Relaxed structures from a DFT study of N,N'-diisopropyl-N'',N''-dimethylguanidine adsorbed on bare Cu(111)

They can include metastable forms and reference structures, such as a clean host or a free molecule. Learned potentials proposed many of the starting structures, and made any amorphous part.

A slab (C9Cu108H21N3), relaxed in r2SCAN+rVV10 with the first 54 atoms held:
141
Lattice="13.0813 0 0 -6.5407 11.3288 0 0 0 30" pbc="T T F"
Cu 2.907 0 5
Cu 7.267 0 5
Cu 11.628 0 5
Cu 0.727 1.259 5
Cu 5.087 1.259 5
Cu 9.448 1.259 5
Cu -1.454 2.518 5
Cu 2.907 2.518 5
Cu 7.267 2.518 5
Cu 0.727 3.776 5
Cu 5.087 3.776 5
Cu 9.448 3.776 5
Cu -1.454 5.035 5
Cu 2.907 5.035 5
Cu 7.267 5.035 5
Cu -3.634 6.294 5
Cu 0.727 6.294 5
Cu 5.087 6.294 5
Cu -1.454 7.553 5
Cu 2.907 7.553 5
Cu 7.267 7.553 5
Cu -3.634 8.811 5
Cu 0.727 8.811 5
Cu 5.087 8.811 5
Cu -5.814 10.07 5
Cu -1.454 10.07 5
Cu 2.907 10.07 5
Cu 1.454 0 7.056
Cu 5.814 0 7.056
Cu 10.174 0 7.056
Cu -0.727 1.259 7.056
Cu 3.634 1.259 7.056
Cu 7.994 1.259 7.056
Cu 1.454 2.518 7.056
Cu 5.814 2.518 7.056
Cu 10.174 2.518 7.056
Cu -0.727 3.776 7.056
Cu 3.634 3.776 7.056
Cu 7.994 3.776 7.056
Cu -2.907 5.035 7.056
Cu 1.454 5.035 7.056
Cu 5.814 5.035 7.056
Cu -0.727 6.294 7.056
Cu 3.634 6.294 7.056
Cu 7.994 6.294 7.056
Cu -2.907 7.553 7.056
Cu 1.454 7.553 7.056
Cu 5.814 7.553 7.056
Cu -5.087 8.811 7.056
Cu -0.727 8.811 7.056
Cu 3.634 8.811 7.056
Cu -2.907 10.07 7.056
Cu 1.454 10.07 7.056
Cu 5.814 10.07 7.056
Cu 2.172 1.244 9.098
Cu 10.893 1.246 9.094
Cu 6.53 1.252 9.096
Cu -0.011 2.498 9.095
Cu 4.352 2.505 9.1
Cu 8.712 2.507 9.097
Cu 2.169 3.761 9.089
Cu 6.536 3.766 9.099
Cu 10.894 3.762 9.099
Cu -0.005 5.019 9.091
Cu 4.358 5.022 9.095
Cu 8.714 5.024 9.101
Cu -2.189 6.279 9.097
Cu 2.185 6.298 9.139
Cu 6.535 6.285 9.096
Cu -0.011 7.541 9.09
Cu 4.328 7.538 9.146
Cu 8.718 7.54 9.101
Cu -2.189 8.801 9.099
Cu 2.183 8.776 9.137
Cu 6.535 8.795 9.096
Cu -4.366 10.056 9.099
Cu -0.007 10.059 9.091
Cu 4.357 10.056 9.091
Cu -2.188 11.317 9.1
Cu 2.169 11.318 9.087
Cu 6.537 11.314 9.096
Cu 0.716 1.238 11.143
Cu 5.077 1.238 11.144
Cu 9.439 1.25 11.128
Cu 2.896 2.483 11.139
Cu 7.259 2.497 11.14
Cu 11.617 2.498 11.143
Cu 0.711 3.747 11.123
Cu 5.087 3.746 11.14
Cu 9.439 3.757 11.141
Cu -1.471 5.013 11.138
Cu 2.908 4.975 11.1
Cu 7.264 5.013 11.144
Cu 0.687 6.273 11.105
Cu 5.102 6.259 11.13
Cu 9.439 6.275 11.144
Cu -1.476 7.534 11.138
Cu 7.264 7.534 11.139
Cu -3.644 8.792 11.145
Cu 0.684 8.808 11.114
Cu 5.098 8.807 11.124
Cu -1.472 10.055 11.146
Cu 2.902 10.08 11.099
Cu 7.264 10.054 11.14
Cu -3.645 11.307 11.142
Cu 0.71 11.317 11.122
Cu 5.084 11.321 11.128
Cu 2.912 7.539 11.363
H 2.843 5.355 13.175
N 2.657 7.395 13.345
H 0.388 5.716 13.604
H 4.885 10.051 13.653
H 0.274 7.849 13.753
H 1.467 11.007 13.804
H 9.662 0.266 13.922
C 2.516 6.058 13.965
C 2.143 8.469 13.956
H 4.65 8.39 14.229
N 0.819 8.541 14.249
N 2.92 9.552 14.194
C 1.132 5.589 14.4
H -1.784 8.943 14.372
C 4.355 9.423 14.379
C 2.4 10.898 14.354
H 1.175 4.519 14.619
H 4.535 6.11 14.748
C 3.521 5.922 15.105
H 0.116 10.277 15.212
H 0.781 6.103 15.297
C -1.319 8.712 15.334
C 0.123 9.195 15.367
H 4.626 9.753 15.388
H 2.249 11.161 15.408
H 3.487 4.916 15.529
H -1.37 7.631 15.492
H 3.293 6.636 15.903
H -1.897 9.2 16.119
C 0.804 8.892 16.696
H 1.855 9.186 16.683
H 0.751 7.825 16.92
H 0.309 9.438 17.501

A slab (C9Cu108H21N3), relaxed in r2SCAN+rVV10 with the first 54 atoms held:
141
Lattice="13.0813 0 0 -6.5407 11.3288 0 0 0 30" pbc="T T F"
Cu 2.907 0 5
Cu 7.267 0 5
Cu 11.628 0 5
Cu 0.727 1.259 5
Cu 5.087 1.259 5
Cu 9.448 1.259 5
Cu -1.454 2.518 5
Cu 2.907 2.518 5
Cu 7.267 2.518 5
Cu 0.727 3.776 5
Cu 5.087 3.776 5
Cu 9.448 3.776 5
Cu -1.454 5.035 5
Cu 2.907 5.035 5
Cu 7.267 5.035 5
Cu -3.634 6.294 5
Cu 0.727 6.294 5
Cu 5.087 6.294 5
Cu -1.454 7.553 5
Cu 2.907 7.553 5
Cu 7.267 7.553 5
Cu -3.634 8.811 5
Cu 0.727 8.811 5
Cu 5.087 8.811 5
Cu -5.814 10.07 5
Cu -1.454 10.07 5
Cu 2.907 10.07 5
Cu 1.454 0 7.056
Cu 5.814 0 7.056
Cu 10.174 0 7.056
Cu -0.727 1.259 7.056
Cu 3.634 1.259 7.056
Cu 7.994 1.259 7.056
Cu 1.454 2.518 7.056
Cu 5.814 2.518 7.056
Cu 10.174 2.518 7.056
Cu -0.727 3.776 7.056
Cu 3.634 3.776 7.056
Cu 7.994 3.776 7.056
Cu -2.907 5.035 7.056
Cu 1.454 5.035 7.056
Cu 5.814 5.035 7.056
Cu -0.727 6.294 7.056
Cu 3.634 6.294 7.056
Cu 7.994 6.294 7.056
Cu -2.907 7.553 7.056
Cu 1.454 7.553 7.056
Cu 5.814 7.553 7.056
Cu -5.087 8.811 7.056
Cu -0.727 8.811 7.056
Cu 3.634 8.811 7.056
Cu -2.907 10.07 7.056
Cu 1.454 10.07 7.056
Cu 5.814 10.07 7.056
Cu 2.173 1.248 9.09
Cu 6.537 1.246 9.096
Cu 10.896 1.25 9.091
Cu -0.012 2.507 9.092
Cu 4.355 2.504 9.094
Cu 8.714 2.507 9.1
Cu 2.169 3.766 9.096
Cu 6.533 3.764 9.1
Cu 10.89 3.769 9.098
Cu -0.011 5.022 9.1
Cu 4.35 5.017 9.098
Cu 8.711 5.021 9.101
Cu -2.188 6.281 9.1
Cu 2.17 6.277 9.098
Cu 6.53 6.282 9.097
Cu -0.008 7.54 9.1
Cu 4.352 7.531 9.089
Cu 8.713 7.537 9.097
Cu -2.188 8.8 9.094
Cu 2.173 8.794 9.096
Cu 6.546 8.817 9.144
Cu -4.392 10.054 9.139
Cu -0.001 10.056 9.096
Cu 4.354 10.056 9.093
Cu -2.183 11.313 9.086
Cu 2.173 11.319 9.097
Cu 6.548 11.297 9.134
Cu 5.087 1.243 11.129
Cu 9.433 1.245 11.139
Cu 0.723 1.279 11.111
Cu 2.902 2.511 11.125
Cu 7.257 2.498 11.141
Cu 11.612 2.508 11.134
Cu 0.715 3.768 11.146
Cu 5.077 3.755 11.142
Cu 9.436 3.757 11.144
Cu -1.465 5.016 11.144
Cu 2.895 5.014 11.145
Cu 7.255 5.008 11.144
Cu 0.713 6.273 11.143
Cu 5.073 6.263 11.137
Cu 9.441 6.266 11.142
Cu -1.459 7.53 11.14
Cu 2.884 7.524 11.137
Cu 7.264 7.504 11.13
Cu -3.628 8.775 11.124
Cu 0.715 8.791 11.142
Cu 5.043 8.767 11.1
Cu -1.456 10.051 11.125
Cu 2.882 10.05 11.125
Cu -3.62 11.328 11.099
Cu 0.715 11.31 11.143
Cu 5.057 11.327 11.105
Cu 7.269 10.047 11.361
H 5.379 8.946 13.167
N 6.997 10.202 13.34
H -2.645 9.756 13.648
H 4.359 11.206 13.607
H -0.441 1.13 13.75
H 2.858 1.82 13.805
H 4.245 0.742 13.919
C 5.796 9.597 13.959
C -5.456 11.213 13.954
N 0.433 1.037 14.25
H -4.171 9.056 14.219
N -4.125 11.139 14.193
C 3.269 0.973 14.354
H -0.615 3.453 14.37
C -3.46 9.861 14.372
C 4.655 10.508 14.4
H 3.778 9.894 14.619
H 6.928 7.92 14.729
C 6.224 8.671 15.093
H 1.523 2.558 15.216
C -0.566 2.938 15.333
H 4.9 11.077 15.299
H 3.411 1.241 15.408
C 0.611 1.975 15.368
H -3.037 9.807 15.382
H 11.574 2.405 15.49
H 5.36 8.156 15.516
H 6.707 9.244 15.892
H -0.461 3.688 16.116
H 1.527 0.506 16.687
C 0.716 1.237 16.697
H -0.214 0.711 16.92
H 0.91 1.948 17.503

A slab (C9Cu108H21N3), relaxed in r2SCAN+rVV10 with the first 54 atoms held:
141
Lattice="13.0813 0 0 -6.5407 11.3288 0 0 0 30" pbc="T T F"
Cu 2.907 0 5
Cu 7.267 0 5
Cu 11.628 0 5
Cu 0.727 1.259 5
Cu 5.087 1.259 5
Cu 9.448 1.259 5
Cu -1.454 2.518 5
Cu 2.907 2.518 5
Cu 7.267 2.518 5
Cu 0.727 3.776 5
Cu 5.087 3.776 5
Cu 9.448 3.776 5
Cu -1.454 5.035 5
Cu 2.907 5.035 5
Cu 7.267 5.035 5
Cu -3.634 6.294 5
Cu 0.727 6.294 5
Cu 5.087 6.294 5
Cu -1.454 7.553 5
Cu 2.907 7.553 5
Cu 7.267 7.553 5
Cu -3.634 8.811 5
Cu 0.727 8.811 5
Cu 5.087 8.811 5
Cu -5.814 10.07 5
Cu -1.454 10.07 5
Cu 2.907 10.07 5
Cu 1.454 0 7.056
Cu 5.814 0 7.056
Cu 10.174 0 7.056
Cu -0.727 1.259 7.056
Cu 3.634 1.259 7.056
Cu 7.994 1.259 7.056
Cu 1.454 2.518 7.056
Cu 5.814 2.518 7.056
Cu 10.174 2.518 7.056
Cu -0.727 3.776 7.056
Cu 3.634 3.776 7.056
Cu 7.994 3.776 7.056
Cu -2.907 5.035 7.056
Cu 1.454 5.035 7.056
Cu 5.814 5.035 7.056
Cu -0.727 6.294 7.056
Cu 3.634 6.294 7.056
Cu 7.994 6.294 7.056
Cu -2.907 7.553 7.056
Cu 1.454 7.553 7.056
Cu 5.814 7.553 7.056
Cu -5.087 8.811 7.056
Cu -0.727 8.811 7.056
Cu 3.634 8.811 7.056
Cu -2.907 10.07 7.056
Cu 1.454 10.07 7.056
Cu 5.814 10.07 7.056
Cu 0.007 0.006 9.145
Cu 2.148 1.243 9.141
Cu 6.539 1.245 9.097
Cu 10.894 1.245 9.093
Cu 0.007 2.485 9.135
Cu 4.357 2.502 9.087
Cu 8.713 2.508 9.097
Cu 2.172 3.766 9.09
Cu 6.537 3.764 9.097
Cu 10.896 3.766 9.092
Cu -0.012 5.024 9.092
Cu 4.355 5.022 9.094
Cu 8.713 5.024 9.099
Cu -2.192 6.286 9.097
Cu 2.169 6.284 9.095
Cu 6.533 6.281 9.1
Cu -0.011 7.54 9.099
Cu 4.35 7.535 9.097
Cu 8.711 7.539 9.101
Cu -2.188 8.799 9.1
Cu 2.17 8.795 9.098
Cu 6.53 8.799 9.096
Cu 4.352 10.049 9.088
Cu -4.368 10.054 9.097
Cu -0.008 10.057 9.1
Cu -2.189 11.318 9.095
Cu 2.172 11.312 9.096
Cu 5.083 1.241 11.126
Cu 9.423 1.239 11.123
Cu 2.917 2.519 11.1
Cu 7.256 2.499 11.142
Cu 11.599 2.514 11.107
Cu 0.723 3.795 11.113
Cu 5.086 3.761 11.129
Cu 9.434 3.762 11.14
Cu -1.469 5.024 11.134
Cu 2.901 5.029 11.125
Cu 7.257 5.016 11.141
Cu 0.715 6.285 11.142
Cu 5.077 6.273 11.142
Cu 9.436 6.275 11.145
Cu -1.466 7.533 11.142
Cu 2.895 7.533 11.143
Cu 7.255 7.526 11.144
Cu -3.64 8.784 11.143
Cu 0.713 8.791 11.141
Cu 5.073 8.78 11.136
Cu -1.46 10.049 11.14
Cu 2.884 10.041 11.136
Cu 7.266 10.022 11.127
Cu -3.63 11.294 11.126
Cu 0.714 11.309 11.141
Cu 5.045 11.283 11.096
Cu 0.73 1.242 11.378
H 11.995 -0.001 13.146
N 0.415 1.383 13.356
H 3.852 1.135 13.607
H 10.799 2.191 13.568
H 4.026 3.49 13.757
C 12.334 0.684 13.947
H -0.63 3.574 13.852
C 0.975 2.414 14.002
H 2.586 4.483 13.968
H 2.395 0.336 14.224
N 2.313 2.421 14.229
H 1.081 6.084 14.167
N 0.248 3.504 14.35
C 3.059 1.183 14.363
C 11.111 1.496 14.358
C 3.121 3.62 14.358
H -0.655 6.04 14.442
H 10.272 0.814 14.52
H 7.032 10.425 14.746
C 0.316 5.879 14.919
C 6.266 11.122 15.092
H 11.273 2.055 15.28
H 3.525 1.143 15.354
H 3.423 3.8 15.396
C 0.412 4.456 15.453
H 5.433 10.544 15.498
H 0.419 6.602 15.73
H 0.146 0.401 15.901
H 1.396 4.285 15.888
H -1.644 4.336 16.129
C -0.638 4.199 16.532
H -0.557 3.186 16.928
H -0.508 4.904 17.355

A slab (C9Cu108H21N3), relaxed in r2SCAN+rVV10 with the first 54 atoms held:
141
Lattice="13.0813 0 0 -6.5407 11.3288 0 0 0 30" pbc="T T F"
Cu 2.907 0 5
Cu 7.267 0 5
Cu 11.628 0 5
Cu 0.727 1.259 5
Cu 5.087 1.259 5
Cu 9.448 1.259 5
Cu -1.454 2.518 5
Cu 2.907 2.518 5
Cu 7.267 2.518 5
Cu 0.727 3.776 5
Cu 5.087 3.776 5
Cu 9.448 3.776 5
Cu -1.454 5.035 5
Cu 2.907 5.035 5
Cu 7.267 5.035 5
Cu -3.634 6.294 5
Cu 0.727 6.294 5
Cu 5.087 6.294 5
Cu -1.454 7.553 5
Cu 2.907 7.553 5
Cu 7.267 7.553 5
Cu -3.634 8.811 5
Cu 0.727 8.811 5
Cu 5.087 8.811 5
Cu -5.814 10.07 5
Cu -1.454 10.07 5
Cu 2.907 10.07 5
Cu 1.454 0 7.056
Cu 5.814 0 7.056
Cu 10.174 0 7.056
Cu -0.727 1.259 7.056
Cu 3.634 1.259 7.056
Cu 7.994 1.259 7.056
Cu 1.454 2.518 7.056
Cu 5.814 2.518 7.056
Cu 10.174 2.518 7.056
Cu -0.727 3.776 7.056
Cu 3.634 3.776 7.056
Cu 7.994 3.776 7.056
Cu -2.907 5.035 7.056
Cu 1.454 5.035 7.056
Cu 5.814 5.035 7.056
Cu -0.727 6.294 7.056
Cu 3.634 6.294 7.056
Cu 7.994 6.294 7.056
Cu -2.907 7.553 7.056
Cu 1.454 7.553 7.056
Cu 5.814 7.553 7.056
Cu -5.087 8.811 7.056
Cu -0.727 8.811 7.056
Cu 3.634 8.811 7.056
Cu -2.907 10.07 7.056
Cu 1.454 10.07 7.056
Cu 5.814 10.07 7.056
Cu 2.172 1.246 9.1
Cu 10.89 1.249 9.095
Cu 6.529 1.252 9.097
Cu -0.011 2.499 9.098
Cu 4.351 2.504 9.101
Cu 8.71 2.506 9.1
Cu 2.169 3.764 9.096
Cu 6.533 3.764 9.1
Cu 10.891 3.76 9.098
Cu -0.008 5.013 9.088
Cu 4.353 5.019 9.097
Cu 8.713 5.022 9.101
Cu -2.188 6.277 9.096
Cu 2.186 6.299 9.143
Cu 6.532 6.283 9.095
Cu -0.007 7.538 9.092
Cu 4.329 7.536 9.14
Cu 8.719 7.539 9.097
Cu -2.188 8.802 9.097
Cu 2.187 8.779 9.133
Cu 6.537 8.796 9.087
Cu -4.364 10.057 9.097
Cu -0.005 10.06 9.092
Cu 4.353 10.059 9.089
Cu -2.187 11.318 9.1
Cu 2.168 11.319 9.092
Cu 6.536 11.315 9.094
Cu 0.717 1.238 11.142
Cu 5.076 1.24 11.145
Cu 9.435 1.252 11.145
Cu 2.895 2.49 11.144
Cu 7.255 2.498 11.143
Cu 11.615 2.497 11.144
Cu 0.712 3.745 11.136
Cu 5.081 3.749 11.143
Cu 9.434 3.756 11.143
Cu -1.477 5.006 11.137
Cu 2.905 4.986 11.128
Cu 7.26 5.014 11.141
Cu 0.683 6.248 11.097
Cu 5.092 6.259 11.127
Cu 9.435 6.274 11.142
Cu -1.479 7.532 11.125
Cu 7.264 7.535 11.127
Cu -3.645 8.793 11.143
Cu 0.696 8.807 11.105
Cu 5.1 8.811 11.1
Cu -1.467 10.056 11.141
Cu 2.902 10.091 11.109
Cu 7.267 10.054 11.13
Cu -3.644 11.309 11.141
Cu 0.71 11.319 11.134
Cu 5.082 11.323 11.123
Cu 2.909 7.531 11.361
H 1.062 6.345 13.155
N 2.607 7.689 13.336
H -0.088 8.532 13.624
H 6.07 7.46 13.669
H 1.573 9.887 13.722
H 4.816 10.78 13.793
C 3.169 8.739 13.947
H 6.269 9.795 13.922
C 1.445 7.01 13.952
H 4.586 6.668 14.233
N 4.501 8.75 14.194
N 2.446 9.851 14.231
H 7.766 0.857 14.335
C 5.279 9.966 14.35
C 5.244 7.517 14.387
C 0.257 7.85 14.411
H -0.578 7.182 14.635
H 2.677 5.394 14.696
C 1.932 6.096 15.072
H 9.963 0.126 15.188
C 7.851 0.352 15.3
H 0.478 8.428 15.31
C 2.555 10.807 15.344
H 5.661 7.495 15.4
H 5.398 10.251 15.402
H 1.101 5.524 15.491
H 0.41 11.08 15.457
H 2.382 6.686 15.878
H 7.896 1.111 16.081
H 3.57 9.416 16.674
C 2.71 10.089 16.678
H 1.819 9.499 16.904
H 2.853 10.817 17.478

A slab (C9Cu108H21N3), relaxed in r2SCAN+rVV10 with the first 54 atoms held:
141
Lattice="13.0813 0 0 -6.5407 11.3288 0 0 0 30" pbc="T T F"
Cu 2.907 0 5
Cu 7.267 0 5
Cu 11.628 0 5
Cu 0.727 1.259 5
Cu 5.087 1.259 5
Cu 9.448 1.259 5
Cu -1.454 2.518 5
Cu 2.907 2.518 5
Cu 7.267 2.518 5
Cu 0.727 3.776 5
Cu 5.087 3.776 5
Cu 9.448 3.776 5
Cu -1.454 5.035 5
Cu 2.907 5.035 5
Cu 7.267 5.035 5
Cu -3.634 6.294 5
Cu 0.727 6.294 5
Cu 5.087 6.294 5
Cu -1.454 7.553 5
Cu 2.907 7.553 5
Cu 7.267 7.553 5
Cu -3.634 8.811 5
Cu 0.727 8.811 5
Cu 5.087 8.811 5
Cu -5.814 10.07 5
Cu -1.454 10.07 5
Cu 2.907 10.07 5
Cu 1.454 0 7.056
Cu 5.814 0 7.056
Cu 10.174 0 7.056
Cu -0.727 1.259 7.056
Cu 3.634 1.259 7.056
Cu 7.994 1.259 7.056
Cu 1.454 2.518 7.056
Cu 5.814 2.518 7.056
Cu 10.174 2.518 7.056
Cu -0.727 3.776 7.056
Cu 3.634 3.776 7.056
Cu 7.994 3.776 7.056
Cu -2.907 5.035 7.056
Cu 1.454 5.035 7.056
Cu 5.814 5.035 7.056
Cu -0.727 6.294 7.056
Cu 3.634 6.294 7.056
Cu 7.994 6.294 7.056
Cu -2.907 7.553 7.056
Cu 1.454 7.553 7.056
Cu 5.814 7.553 7.056
Cu -5.087 8.811 7.056
Cu -0.727 8.811 7.056
Cu 3.634 8.811 7.056
Cu -2.907 10.07 7.056
Cu 1.454 10.07 7.056
Cu 5.814 10.07 7.056
Cu 2.175 1.248 9.086
Cu 6.534 1.241 9.098
Cu 10.906 1.27 9.148
Cu -0.032 2.507 9.136
Cu 4.36 2.503 9.095
Cu 8.711 2.498 9.094
Cu 10.903 3.745 9.138
Cu 2.175 3.762 9.09
Cu 6.534 3.763 9.1
Cu -0.005 5.025 9.091
Cu 4.355 5.021 9.1
Cu 8.712 5.025 9.09
Cu -2.19 6.28 9.092
Cu 2.175 6.281 9.098
Cu 6.532 6.282 9.098
Cu -0.007 7.541 9.097
Cu 4.351 7.539 9.099
Cu 8.709 7.546 9.095
Cu -2.188 8.797 9.099
Cu 2.171 8.795 9.101
Cu 6.529 8.796 9.097
Cu -4.367 10.057 9.094
Cu -0.006 10.055 9.101
Cu 4.349 10.059 9.096
Cu -2.184 11.315 9.097
Cu 2.175 11.311 9.095
Cu 6.529 11.314 9.092
Cu 0.737 1.225 11.098
Cu 5.074 1.237 11.14
Cu 9.411 1.223 11.127
Cu 2.905 2.5 11.12
Cu 7.24 2.493 11.137
Cu 0.746 3.777 11.113
Cu 5.074 3.756 11.143
Cu 9.395 3.765 11.096
Cu -1.452 5.041 11.109
Cu 2.904 5.02 11.142
Cu 7.242 5.023 11.139
Cu 0.722 6.285 11.14
Cu 5.073 6.276 11.142
Cu 9.43 6.283 11.12
Cu -1.462 7.54 11.14
Cu 2.896 7.533 11.144
Cu 7.254 7.534 11.142
Cu -3.645 8.792 11.141
Cu 0.716 8.79 11.146
Cu 5.074 8.786 11.14
Cu -1.464 10.048 11.142
Cu 2.893 10.044 11.142
Cu 7.262 10.041 11.127
Cu -3.637 11.303 11.128
Cu 0.71 11.303 11.143
Cu 5.078 11.287 11.125
Cu 11.621 2.486 11.373
H 9.664 3.473 13.145
N -1.486 2.808 13.354
H -2.058 5.564 13.575
H 6.464 10.984 13.607
H 2.076 0.614 13.748
C 10.427 3.495 13.947
H -0.053 4.765 13.854
H 2.276 2.352 13.958
C -0.313 2.801 13.996
H 11.608 0.568 14.209
N 0.326 1.623 14.217
H 2.979 4.383 14.15
C 1.764 1.475 14.348
N 0.305 3.955 14.346
C 12.667 0.382 14.356
C -2.519 4.956 14.364
H 2.172 5.918 14.438
H 9.564 5.369 14.532
H 9.616 1.649 14.736
C 2.46 4.973 14.908
C 9.868 2.651 15.088
H -1.947 5.074 15.284
H 2.064 1.293 15.386
C 1.229 4.254 15.445
H 6.305 11.288 15.351
H 8.965 3.108 15.499
H 3.158 5.195 15.717
H 10.603 2.563 15.895
H 1.516 3.304 15.893
H 0.182 6.04 16.085
C 0.523 5.092 16.508
H -0.34 4.566 16.919
H 1.211 5.317 17.325

The free adsorbate (C9H21N3), relaxed in r2SCAN+rVV10:
33
C9H21N3
C -1.867 -1.865 0.657
C -1.231 -1.964 -0.734
C -2.129 -1.363 -1.819
N 0.146 -1.5 -0.83
C 0.522 -0.324 -0.497
N -0.272 0.767 -0.149
C 0.065 1.606 1.013
C 0.124 0.81 2.313
C -0.952 2.733 1.088
N 1.889 -0.026 -0.476
C 2.325 1.129 -1.25
C 2.783 -1.157 -0.636
H -2.174 -0.852 0.925
H -2.762 -2.491 0.696
H -1.171 -2.217 1.419
H -1.171 -3.036 -0.954
H -3.099 -1.866 -1.833
H -1.663 -1.483 -2.798
H -2.312 -0.296 -1.67
H -1.253 0.541 -0.175
H 1.052 2.035 0.831
H 0.462 1.443 3.135
H -0.861 0.414 2.572
H 0.818 -0.026 2.218
H -0.96 3.317 0.167
H -1.958 2.331 1.246
H -0.729 3.398 1.922
H 3.255 1.524 -0.836
H 2.504 0.854 -2.299
H 1.568 1.908 -1.231
H 2.488 -1.958 0.037
H 3.795 -0.827 -0.395
H 2.769 -1.557 -1.658

A slab (C9Cu108H21N3), relaxed in rev-vdW-DF2 with the first 54 atoms held:
141
Lattice="13.2553 0 0 -6.6277 11.4794 0 0 0 30.399" pbc="T T F"
Cu 2.946 0 5.066
Cu 7.364 0 5.066
Cu 11.783 0 5.066
Cu 0.737 1.276 5.066
Cu 5.155 1.276 5.066
Cu 9.574 1.276 5.066
Cu -1.473 2.551 5.066
Cu 2.946 2.551 5.066
Cu 7.364 2.551 5.066
Cu 0.737 3.826 5.066
Cu 5.155 3.826 5.066
Cu 9.574 3.826 5.066
Cu -1.473 5.102 5.066
Cu 2.946 5.102 5.066
Cu 7.364 5.102 5.066
Cu -3.682 6.378 5.066
Cu 0.737 6.378 5.066
Cu 5.155 6.378 5.066
Cu -1.473 7.654 5.066
Cu 2.946 7.654 5.066
Cu 7.364 7.654 5.066
Cu -3.682 8.928 5.066
Cu 0.737 8.928 5.066
Cu 5.155 8.928 5.066
Cu -5.891 10.204 5.066
Cu -1.473 10.204 5.066
Cu 2.946 10.204 5.066
Cu 1.473 0 7.15
Cu 5.891 0 7.15
Cu 10.309 0 7.15
Cu -0.737 1.276 7.15
Cu 3.682 1.276 7.15
Cu 8.1 1.276 7.15
Cu 1.473 2.551 7.15
Cu 5.891 2.551 7.15
Cu 10.309 2.551 7.15
Cu -0.737 3.826 7.15
Cu 3.682 3.826 7.15
Cu 8.1 3.826 7.15
Cu -2.946 5.102 7.15
Cu 1.473 5.102 7.15
Cu 5.891 5.102 7.15
Cu -0.737 6.378 7.15
Cu 3.682 6.378 7.15
Cu 8.1 6.378 7.15
Cu -2.946 7.654 7.15
Cu 1.473 7.654 7.15
Cu 5.891 7.654 7.15
Cu -5.155 8.928 7.15
Cu -0.737 8.928 7.15
Cu 3.682 8.928 7.15
Cu -2.946 10.204 7.15
Cu 1.473 10.204 7.15
Cu 5.891 10.204 7.15
Cu 2.199 1.26 9.207
Cu 6.621 1.258 9.216
Cu 11.038 1.263 9.209
Cu -0.015 2.535 9.21
Cu 4.41 2.533 9.214
Cu 8.827 2.536 9.219
Cu 2.195 3.812 9.216
Cu 6.617 3.81 9.22
Cu 11.032 3.814 9.217
Cu -0.014 5.085 9.219
Cu 4.405 5.079 9.218
Cu 8.824 5.084 9.22
Cu -2.22 6.361 9.219
Cu 2.196 6.356 9.218
Cu 6.614 6.361 9.215
Cu -0.011 7.635 9.219
Cu 4.407 7.626 9.206
Cu 8.826 7.633 9.216
Cu -2.221 8.912 9.213
Cu 2.198 8.907 9.215
Cu -0.005 10.186 9.216
Cu 4.409 10.186 9.209
Cu -2.216 11.459 9.205
Cu 2.198 11.466 9.215
Cu 6.632 8.932 9.267
Cu -4.456 10.183 9.261
Cu 6.633 11.44 9.254
Cu 5.104 8.876 11.238
Cu -3.677 11.47 11.245
Cu 5.122 11.47 11.249
Cu 0.728 1.284 11.257
Cu 5.148 1.251 11.278
Cu 9.555 1.253 11.29
Cu 2.934 2.535 11.274
Cu 7.349 2.524 11.291
Cu 11.764 2.532 11.286
Cu 0.719 3.809 11.296
Cu 5.139 3.797 11.292
Cu 9.558 3.8 11.294
Cu -1.49 5.075 11.294
Cu 2.928 5.074 11.294
Cu 7.347 5.068 11.293
Cu 0.717 6.349 11.292
Cu 5.136 6.34 11.287
Cu 9.562 6.343 11.292
Cu -1.485 7.624 11.29
Cu 2.917 7.617 11.287
Cu 7.356 7.599 11.278
Cu -3.684 8.887 11.271
Cu 0.719 8.902 11.291
Cu -1.483 10.178 11.276
Cu 2.917 10.178 11.272
Cu 0.72 11.453 11.292
Cu 7.361 10.172 11.553
H 5.423 9.08 13.322
N 7.05 10.332 13.547
H -2.772 9.899 13.844
H 4.391 11.322 13.835
H -0.501 1.121 13.962
H 2.776 1.839 14.021
H 4.196 0.779 14.108
C 5.843 9.705 14.143
C -5.59 11.348 14.175
N -4.251 11.292 14.418
N 0.367 1.016 14.487
H -4.284 9.2 14.489
C 3.217 0.993 14.563
C -3.568 10.019 14.6
C 4.696 10.602 14.615
H -0.728 3.425 14.663
H 3.817 9.972 14.823
H 6.987 7.996 14.857
C 6.267 8.731 15.246
H 1.436 2.537 15.499
H 4.942 11.152 15.534
H 3.376 1.264 15.623
C 0.524 1.931 15.633
C -0.669 2.883 15.62
H 5.394 8.184 15.634
H -3.106 9.988 15.602
H 11.643 2.333 15.768
H 6.734 9.273 16.086
H -0.572 3.622 16.426
H 1.47 0.442 16.926
C 0.641 1.164 16.95
H -0.287 0.612 17.164
H 0.824 1.865 17.777
